Relaxed surfaces of Sc2InN (P63/mmc)

Miller indices refer to the conventional cell with roughly a = 3.2 Å, c = 14.7 Å. A slab's termination, or an adsorbate's site, needn't be the most stable one. Unless it was free, the lattice is the bulk crystal's, which may come from another functional.

A (10-10) slab (8 In, 8 N and 16 Sc atoms), relaxed in PBEsol:
32
Lattice="3.2333 0 0 0 14.784 0 0 0 27.0338" pbc="T T F"
In 1.617 3.696 7.506
Sc 0 1.234 8.481
Sc 0 6.158 8.481
N 1.617 0.117 9.359
N 1.617 7.275 9.359
In 0 3.696 10.27
Sc 0 8.5 10.263
Sc 0 13.676 10.263
In 1.617 11.088 11.032
Sc 1.617 1.262 11.232
Sc 1.617 6.13 11.232
N 0 0.02 12.119
N 0 7.372 12.119
Sc 1.617 8.575 13.007
Sc 1.617 13.601 13.007
In 1.617 3.696 13.207
In 0 11.088 13.827
Sc 0 1.183 14.026
Sc 0 6.209 14.026
N 1.617 7.412 14.915
N 1.617 14.764 14.915
Sc 0 8.654 15.802
Sc 0 13.522 15.802
In 0 3.696 16.002
Sc 1.617 1.108 16.771
Sc 1.617 6.284 16.771
In 1.617 11.088 16.764
N 0 7.509 17.675
N 0 14.667 17.675
Sc 1.617 8.626 18.553
Sc 1.617 13.55 18.553
In 0 11.088 19.528

A (0001) slab (2 In, 2 N and 4 Sc atoms), relaxed in PBEsol with the first 3 atoms held:
8
Lattice="3.2333 0 0 -1.6166 2.8001 0 0 0 27.1768" pbc="T T F"
In 1.617 0.933 12.335
Sc 0 1.867 14.842
N 0 0 16.031
Sc 1.617 0.933 7.437
N 0 0 8.649
Sc 0 1.867 9.817
Sc 1.617 0.933 17.233
In 0 1.867 19.741

A (10-11) slab (8 In, 8 N and 16 Sc atoms), relaxed in PBEsol with the first 13 atoms held:
32
Lattice="3.2333 0 0 1.6166 15.0468 0 0 0 26.8138" pbc="T T F"
N 3.233 6.221 11.339
In 1.617 2.416 11.569
Sc 1.617 14.825 12.019
Sc 1.617 7.215 12.478
N 3.233 13.484 12.715
Sc 3.233 4.705 12.952
Sc 1.617 12.142 13.411
In 3.233 9.505 13.861
N 1.617 5.7 14.091
In 3.233 1.895 14.32
Sc 3.233 14.304 14.77
Sc 3.233 6.694 15.229
N 1.617 12.963 15.466
Sc 3.233 5.7 7.663
N 1.617 6.657 8.575
In 3.233 2.846 8.728
Sc 1.617 0.291 9.351
Sc 3.233 7.688 9.757
N 1.617 14.064 9.989
Sc 1.617 5.167 10.238
Sc 3.233 12.684 10.678
In 1.617 10.031 11.045
Sc 1.617 4.196 15.787
Sc 3.233 11.581 16.124
In 1.617 8.968 16.621
N 3.233 5.319 16.851
In 1.617 1.345 17.039
Sc 1.617 13.729 17.495
Sc 1.617 6.211 17.943
N 3.233 12.359 18.165
Sc 1.617 11.091 18.817
In 3.233 8.487 19.326

A (20-21) slab (16 In, 16 N and 32 Sc atoms), relaxed in PBEsol with the first 28 atoms held:
64
Lattice="3.2333 0 0 1.6166 29.7003 0 0 0 27.9049" pbc="T T F"
Sc 1.617 20.454 11.631
In 1.617 3.064 11.86
N 3.233 14.19 11.976
In 1.617 25.317 12.092
Sc 1.617 7.927 12.32
Sc 3.233 0.48 12.553
N 3.233 21.549 12.673
Sc 1.617 12.919 12.793
Sc 3.233 5.472 13.025
In 1.617 17.782 13.253
N 3.233 28.908 13.37
In 3.233 10.335 13.486
Sc 1.617 22.645 13.714
Sc 3.233 15.198 13.946
N 1.617 6.567 14.067
Sc 1.617 27.637 14.187
Sc 3.233 20.19 14.419
In 3.233 2.8 14.647
N 1.617 13.926 14.763
In 3.233 25.053 14.88
Sc 3.233 7.663 15.108
Sc 1.617 0.216 15.34
N 1.617 21.285 15.46
Sc 3.233 12.655 15.581
Sc 1.617 5.208 15.813
In 3.233 17.518 16.041
N 1.617 28.644 16.157
In 1.617 10.071 16.273
Sc 3.233 5.971 7.679
In 1.617 18.33 7.731
N 1.617 7.01 8.497
Sc 3.233 15.758 8.468
Sc 3.233 20.724 8.923
In 3.233 3.227 8.996
N 1.617 14.552 9.228
Sc 3.233 8.141 9.579
Sc 1.617 0.738 9.849
N 1.617 21.765 9.897
Sc 3.233 13.244 10.027
Sc 1.617 5.681 10.289
In 3.233 18.071 10.458
In 1.617 10.612 10.627
N 1.617 29.229 10.604
Sc 3.233 22.888 10.943
Sc 1.617 15.511 11.192
N 3.233 6.829 11.307
Sc 3.233 27.92 11.418
Sc 3.233 22.422 16.481
Sc 1.617 14.912 16.717
N 3.233 6.425 16.82
Sc 3.233 27.33 16.941
Sc 1.617 19.971 17.186
In 1.617 2.502 17.406
N 3.233 13.61 17.53
In 1.617 24.78 17.679
Sc 1.617 7.396 17.829
Sc 1.617 29.591 18.11
N 3.233 21.099 18.222
Sc 1.617 12.398 18.286
N 3.233 28.287 18.905
In 3.233 9.817 18.996
Sc 1.617 22.134 19.201
Sc 1.617 27.083 19.669
In 3.233 24.518 20.405

A (10-12) slab (8 In, 8 N and 16 Sc atoms), relaxed in PBEsol:
32
Lattice="3.2333 0 0 0 15.8091 0 0 0 25.3435" pbc="T T F"
Sc 0 4.952 7.593
In 0 2.035 8.221
Sc 1.617 15.27 8.424
N 1.617 5.696 8.665
N 0 13.913 8.838
In 0 9.742 9.158
Sc 1.617 12.443 9.241
Sc 0 6.64 9.933
Sc 1.617 4.048 10.107
In 1.617 1.143 10.973
Sc 0 14.315 10.986
N 0 4.906 11.352
N 1.617 12.851 11.379
In 1.617 8.699 11.664
Sc 0 11.408 11.789
Sc 1.617 5.724 12.591
Sc 0 3.142 12.753
Sc 1.617 13.267 13.554
In 0 0.167 13.68
N 1.617 3.96 13.991
N 0 11.823 13.964
In 0 7.723 14.37
Sc 1.617 10.36 14.358
Sc 0 4.818 15.236
Sc 1.617 2.226 15.41
Sc 0 12.232 16.103
In 1.617 14.933 16.186
N 1.617 10.762 16.505
N 0 3.169 16.678
Sc 0 9.405 16.919
In 1.617 6.831 17.122
Sc 1.617 3.914 17.751
